Relaxed surfaces of Ag2In2SeS3 (C2)

Miller indices refer to the conventional cell with roughly a = 13.0 Å, b = 6.0 Å, c = 6.0 Å, beta = 117.0°. A slab's termination, or an adsorbate's site, needn't be the most stable one. Unless it was free, the lattice is the bulk crystal's, which may come from another functional.

A (101) slab with CO added as an adsorbate (8 Ag, 1 C, 8 In, 1 O, 12 S and 4 Se atoms), relaxed in r2SCAN with the first 16 atoms held:
34
Lattice="5.9175 0 0 0 16.5328 0 0 0 20.7387" pbc="T T F"
S 1.181 10.674 5.793
Se 1.009 14.827 5.799
S 1.358 6.607 5.86
S 1.322 2.486 6.035
In 2.349 8.796 6.516
Ag 2.467 0.17 6.614
In 2.388 4.558 6.574
Ag 2.336 12.751 6.574
S 4.334 4.43 8.028
S 4.431 0.379 8.08
In 5.822 2.438 8.066
Ag 5.905 6.43 8.079
Se 4.382 8.646 8.08
Ag 5.905 10.861 8.082
S 4.334 12.861 8.133
In 5.822 14.853 8.095
Se 1.481 2.522 10.123
S 1.589 6.668 10.1
S 1.509 10.806 10.124
In 2.953 12.942 10.246
S 1.326 14.873 10.166
Ag 3.149 0.157 10.314
In 2.941 8.854 10.265
Ag 3.161 4.629 10.388
In 5.539 6.603 11.515
Ag 5.536 11.091 11.648
Ag 5.274 15.019 11.766
In 5.558 2.405 11.876
S 4.449 8.637 12.191
S 4.564 4.619 12.496
Se 4.012 12.874 12.544
S 4.19 0.62 12.568
C 1.246 2.23 13.932
O 1.634 2.044 14.969

A (101) slab (8 Ag, 8 In, 12 S and 4 Se atoms), relaxed in r2SCAN with the first 16 atoms held:
32
Lattice="5.9175 0 0 0 16.5328 0 0 0 20.7387" pbc="T T F"
S 1.181 10.674 5.793
Se 1.009 14.827 5.799
S 1.358 6.607 5.86
S 1.322 2.486 6.035
In 2.349 8.796 6.516
Ag 2.467 0.17 6.614
In 2.388 4.558 6.574
Ag 2.336 12.751 6.574
S 4.334 4.43 8.028
S 4.431 0.379 8.08
In 5.822 2.438 8.066
Ag 5.905 6.43 8.079
Se 4.382 8.646 8.08
Ag 5.905 10.861 8.082
S 4.334 12.861 8.133
In 5.822 14.853 8.095
S 1.581 6.676 10.101
S 1.513 10.809 10.119
Se 1.426 2.521 10.171
S 1.337 14.878 10.158
Ag 3.163 0.171 10.319
In 2.944 8.859 10.268
In 2.959 12.942 10.251
Ag 3.126 4.614 10.365
In 5.534 6.606 11.52
Ag 5.544 11.093 11.648
In 5.36 2.419 11.773
Ag 5.296 15.017 11.764
S 4.453 8.646 12.192
S 4.508 4.643 12.491
Se 4.021 12.877 12.543
S 4.178 0.581 12.591
